Relaxed structures: P63/mmc Ru(10-11) on R-3c Ga2O3(0001)

5 cells of Ru(10-11) on 3 of Ga2O3(0001), with [11-2-3] along [1-210]; the film is strained by +3.4% and −4.9% in the plane and +0.9% along its normal. The learned potential PET-MAD placed the film on the substrate, for up to three pairs of terminations. DFT then relaxed up to 6 Å on each side of the interface, with the rest of the substrate held and the rest of the film rigid, and the same atoms of each slab alone.

The interface (Ga48O72Ru60), relaxed in r2SCAN+rVV10:
180
Lattice="4.9855 0 0 -2.4927 12.9527 0 0 0 43.2" pbc="T T F"
Ga 0 2.878 7.314
Ga 2.492 7.196 7.314
Ga 0 11.513 7.314
O 1.554 0.06 7.448
O 4.154 1.317 7.449
O 1.766 2.94 7.448
O 4.047 4.377 7.448
O 1.662 5.635 7.449
O -0.726 7.258 7.448
O 1.554 8.695 7.448
O -0.831 9.952 7.449
O 1.766 11.575 7.448
Ga 2.492 1.438 8.337
Ga -0.001 5.756 8.337
Ga 2.492 10.073 8.337
Ga 4.985 0 8.691
Ga 2.492 4.318 8.691
Ga -0.001 8.635 8.691
O 3.268 0.107 9.687
O 0.952 1.434 9.688
O 3.258 2.776 9.687
O 0.775 4.424 9.687
O 3.445 5.751 9.688
O 0.765 7.094 9.687
O 3.268 8.742 9.687
O 0.952 10.069 9.688
O -1.727 11.411 9.687
Ga -0.001 2.879 10.544
Ga 2.492 7.196 10.544
Ga -0.001 11.514 10.544
Ga 2.493 1.44 11.107
Ga 0 5.757 11.107
Ga 2.493 10.075 11.107
O 4.229 1.568 11.938
O 1.513 2.878 11.938
O -0.756 4.188 11.938
O 1.736 5.886 11.938
O -0.98 7.196 11.938
O 1.736 8.506 11.938
O -0.756 10.204 11.938
O 1.513 11.514 11.938
O -0.756 12.823 11.938
Ga 0 0 12.762
Ga 2.493 4.318 12.762
Ga 0 8.635 12.762
Ga 0 2.878 13.351
Ga 2.493 7.196 13.351
Ga 0 11.514 13.351
O 3.473 0 14.175
O 0.756 1.31 14.175
O 3.249 3.008 14.175
O 0.98 4.318 14.175
O 3.249 5.628 14.175
O 0.756 7.325 14.175
O -1.513 8.635 14.175
O 0.756 9.945 14.175
O -1.736 11.643 14.175
Ga 2.493 1.439 14.999
Ga 0 5.757 14.999
Ga 2.493 10.074 14.999
Ga 0 0 15.588
Ga 2.493 4.318 15.588
Ga 0 8.635 15.588
O 1.736 0.129 16.412
O 4.005 1.439 16.412
O 1.736 2.749 16.412
O -0.756 4.447 16.412
O 1.513 5.757 16.412
O -0.756 7.067 16.412
O 1.736 8.764 16.412
O -0.98 10.074 16.412
O 1.736 11.384 16.412
Ga 0 2.878 17.236
Ga 2.493 7.196 17.236
Ga 0 11.514 17.236
Ga 2.493 1.439 17.824
Ga 0 5.757 17.824
Ga 2.493 10.074 17.824
O 0.744 1.568 18.633
O 3.465 2.888 18.643
O 0.752 4.188 18.639
O 3.246 5.878 18.648
O 0.991 7.196 18.64
O 3.266 8.504 18.645
O 0.757 10.203 18.636
O -1.512 11.517 18.636
O 0.755 12.822 18.642
Ga 4.984 0 19.443
Ga 0.018 8.638 19.448
Ga 2.478 4.313 19.458
Ga -0.022 2.878 20.049
Ga 2.524 7.19 20.059
Ga -0.006 11.523 20.057
O 1.49 0.017 20.863
O 4.163 1.339 20.883
O 1.701 2.986 20.883
O 4.03 4.329 20.912
O 1.723 5.635 20.886
O -0.719 7.295 20.887
O 1.581 8.644 20.875
O -0.749 9.971 20.892
O 1.73 11.606 20.873
Ga 2.423 1.438 21.849
Ga 0.015 5.761 21.875
Ga 2.539 10.077 21.869
Ga 2.483 4.37 22.214
Ga 0.098 8.602 22.199
Ga 2.409 12.94 22.186
O 3.22 0.125 23.077
O 0.833 1.349 23.125
O 3.092 2.842 23.116
O 0.821 4.42 23.139
O 0.842 7.086 23.123
O -1.529 8.795 23.1
O 1.02 9.954 23.142
O 3.479 5.71 23.152
O -1.839 11.49 23.159
Ga -0.119 2.874 23.452
Ga -0.021 11.465 23.619
Ga 2.642 7.283 23.682
Ru 0.398 1.414 25.436
Ru 0.781 4.132 25.447
Ru 1.622 9.285 25.445
Ru 2.355 11.764 25.427
Ru 1.037 6.692 25.457
Ru 3.655 5.835 25.628
Ru 2.919 0.593 25.67
Ru 3.293 3.205 25.651
Ru -0.81 8.543 25.72
Ru -0.203 11.082 25.963
Ru 1.531 2.524 27.404
Ru 1.98 5.131 27.433
Ru 2.439 7.679 27.382
Ru -1.368 12.856 27.448
Ru 2.983 10.237 27.459
Ru 4.093 1.762 27.66
Ru -0.459 4.34 27.675
Ru -0.033 6.952 27.718
Ru 0.548 9.495 27.781
Ru 1.164 12.138 27.753
Ru 2.426 0.872 29.519
Ru 2.895 3.455 29.511
Ru 3.375 6.034 29.52
Ru -1.12 8.629 29.522
Ru -0.583 11.232 29.52
Ru 4.955 0.149 29.835
Ru 0.434 2.747 29.802
Ru 0.921 5.338 29.829
Ru 1.415 7.922 29.821
Ru 1.944 10.515 29.847
Ru 3.736 1.878 31.554
Ru -0.75 4.468 31.554
Ru -0.252 7.059 31.554
Ru 0.247 9.649 31.554
Ru 0.745 12.24 31.554
Ru 1.282 1.169 31.873
Ru 1.781 3.76 31.873
Ru 2.279 6.35 31.873
Ru 2.778 8.941 31.873
Ru -1.709 11.531 31.873
Ru 4.586 0.298 33.652
Ru 0.099 2.888 33.652
Ru 0.598 5.479 33.652
Ru 1.096 8.069 33.652
Ru 1.595 10.66 33.652
Ru 2.638 2.16 33.932
Ru 3.137 4.751 33.932
Ru -1.35 7.341 33.932
Ru -0.852 9.932 33.932
Ru -0.353 12.522 33.932
Ru 0.907 1.343 35.653
Ru 1.405 3.933 35.653
Ru 1.904 6.524 35.653
Ru 2.402 9.114 35.653
Ru -2.084 11.705 35.653
Ru 3.453 0.575 35.909
Ru 3.952 3.165 35.909
Ru -0.535 5.755 35.909
Ru -0.037 8.346 35.909
Ru 0.462 10.937 35.909

The strained slab of P63/mmc Ru(10-11) alone (Ru60), relaxed in r2SCAN+rVV10:
60
Lattice="4.9855 0 0 -2.4927 12.9527 0 0 0 24" pbc="T T F"
Ru 0.179 1.507 6.782
Ru 0.678 4.098 6.782
Ru 1.176 6.688 6.782
Ru 1.675 9.279 6.782
Ru 2.174 11.869 6.782
Ru 2.734 0.709 7.051
Ru 3.233 3.299 7.051
Ru 3.731 5.89 7.051
Ru -0.755 8.48 7.051
Ru -0.257 11.071 7.051
Ru 1.515 2.489 8.747
Ru 2.013 5.079 8.747
Ru 2.512 7.67 8.746
Ru 3.01 10.26 8.747
Ru -1.476 12.851 8.747
Ru 4.052 1.762 9.031
Ru -0.435 4.352 9.031
Ru 0.064 6.943 9.031
Ru 0.562 9.533 9.031
Ru 1.061 12.124 9.031
Ru 2.382 0.88 10.824
Ru 2.88 3.47 10.824
Ru 3.379 6.061 10.824
Ru -1.108 8.651 10.824
Ru -0.61 11.242 10.824
Ru 4.909 0.172 11.138
Ru 0.422 2.762 11.138
Ru 0.921 5.353 11.138
Ru 1.419 7.943 11.138
Ru 1.918 10.534 11.138
Ru 3.722 1.893 12.864
Ru -0.765 4.484 12.864
Ru -0.266 7.074 12.864
Ru 0.232 9.665 12.864
Ru 0.731 12.255 12.864
Ru 1.268 1.185 13.183
Ru 1.766 3.775 13.183
Ru 2.265 6.366 13.183
Ru 2.764 8.956 13.183
Ru -1.723 11.547 13.183
Ru 4.572 0.313 14.962
Ru 0.085 2.904 14.962
Ru 0.584 5.494 14.962
Ru 1.082 8.085 14.962
Ru 1.581 10.675 14.962
Ru 2.624 2.176 15.242
Ru 3.123 4.766 15.242
Ru -1.364 7.357 15.242
Ru -0.866 9.947 15.242
Ru -0.367 12.538 15.242
Ru 0.893 1.358 16.963
Ru 1.391 3.949 16.963
Ru 1.89 6.539 16.963
Ru 2.388 9.13 16.963
Ru -2.099 11.72 16.963
Ru 3.439 0.59 17.219
Ru 3.937 3.18 17.219
Ru -0.549 5.771 17.219
Ru -0.051 8.361 17.219
Ru 0.448 10.952 17.219
